Relaxed structures: In(101) on Al-ended V2AlC(0001) (211 MAX structure)

The metal film is strained to fit the substrate, and the learned potential PET-MAD placed it. DFT then relaxed the substrate's upper half and the film's two nearest planes, with the rest of the film rigid.

The strained film alone (28 In atoms), relaxed in r2SCAN+rVV10:
28
Lattice="8.6399 0 0 4.32 7.4824 0 0 0 32.883" pbc="T T F"
In 5.578 3.137 18.941
In 2.506 2.045 19.034
In 8.644 4.237 19.049
In 3.09 5.24 19.038
In 9.316 7.414 19.028
In 8.054 1.019 19.059
In 6.17 6.347 19.064
In 6.01 2.781 21.949
In 8.479 0.633 22
In 2.938 1.719 21.989
In 9.114 3.836 21.986
In 3.561 4.923 21.986
In 6.654 5.968 21.993
In 9.72 7.058 21.994
In 6.521 0.892 24.655
In 9.607 1.961 24.655
In 4.053 3.03 24.655
In 7.139 4.099 24.655
In 10.224 5.168 24.655
In 4.67 6.237 24.655
In 7.756 7.306 24.655
In 1.524 0.353 27.355
In 4.61 1.422 27.355
In 7.696 2.491 27.355
In 2.142 3.559 27.355
In 5.227 4.628 27.355
In 8.313 5.697 27.355
In 11.399 6.766 27.355

The substrate's slab alone (18 Al, 18 C and 36 V atoms), relaxed in r2SCAN+rVV10:
72
Lattice="8.6399 0 0 4.32 7.4824 0 0 0 32.883" pbc="T T F"
V 2.878 1.665 5.5
V 5.758 1.665 5.5
V 8.637 1.665 5.5
V 4.318 4.159 5.5
V 7.198 4.159 5.5
V 10.078 4.159 5.5
V 5.758 6.653 5.5
V 8.637 6.653 5.5
V 11.518 6.653 5.5
C 2.878 0.002 6.545
C 5.758 0.002 6.545
C 8.638 0.002 6.545
C 4.318 2.496 6.545
C 7.198 2.496 6.545
C 10.078 2.496 6.545
C 5.758 4.99 6.545
C 8.638 4.99 6.545
C 11.518 4.99 6.545
V 1.438 0.833 7.694
V 4.318 0.833 7.694
V 7.198 0.833 7.694
V 2.878 3.327 7.694
V 5.758 3.327 7.694
V 8.638 3.327 7.694
V 4.318 5.821 7.694
V 7.198 5.821 7.694
V 10.078 5.821 7.694
Al 2.88 1.663 9.853
Al 5.76 1.663 9.853
Al 8.64 1.663 9.853
Al 4.32 4.157 9.853
Al 7.2 4.157 9.853
Al 10.08 4.157 9.853
Al 5.76 6.651 9.853
Al 8.64 6.651 9.853
Al 11.52 6.651 9.853
V 1.44 0.831 12.003
V 4.32 0.831 12.003
V 7.2 0.831 12.003
V 2.88 3.326 12.003
V 5.76 3.326 12.003
V 8.64 3.326 12.003
V 4.32 5.82 12.003
V 7.2 5.82 12.003
V 10.08 5.82 12.003
C 0 0 13.129
C 2.88 0 13.129
C 5.76 0 13.129
C 1.44 2.494 13.129
C 4.32 2.494 13.129
C 7.2 2.494 13.129
C 2.88 4.988 13.129
C 5.76 4.988 13.129
C 8.64 4.988 13.129
V 2.88 1.663 14.257
V 5.76 1.663 14.257
V 8.639 1.663 14.257
V 4.32 4.157 14.257
V 7.2 4.157 14.257
V 10.079 4.157 14.257
V 5.76 6.651 14.257
V 8.639 6.651 14.257
V 11.52 6.651 14.257
Al 1.441 0.832 16.409
Al 4.321 0.832 16.409
Al 7.201 0.832 16.409
Al 2.881 3.327 16.409
Al 5.761 3.327 16.409
Al 8.641 3.327 16.409
Al 4.321 5.821 16.409
Al 7.201 5.821 16.409
Al 10.081 5.821 16.409

The strained film alone (28 In atoms), relaxed in r2SCAN+rVV10:
28
Lattice="8.6399 0 0 4.32 7.4824 0 0 0 32.883" pbc="T T F"
In 5.069 0.312 18.72
In 8.154 1.381 18.72
In 2.6 2.45 18.72
In 5.686 3.518 18.72
In 8.771 4.587 18.72
In 11.857 5.656 18.72
In 6.303 6.725 18.72
In 3.222 0.81 21.438
In 6.308 1.879 21.438
In 9.393 2.948 21.438
In 3.839 4.017 21.438
In 6.925 5.086 21.438
In 10.011 6.155 21.438
In 4.456 7.224 21.438
In 6.831 0.223 24.104
In 1.277 1.292 24.104
In 4.363 2.36 24.104
In 7.448 3.429 24.104
In 10.534 4.498 24.104
In 4.98 5.567 24.104
In 8.065 6.636 24.104
In 4.92 0.752 26.803
In 8.006 1.821 26.803
In 2.451 2.89 26.803
In 5.537 3.959 26.803
In 8.623 5.028 26.803
In 11.708 6.097 26.803
In 6.154 7.165 26.803
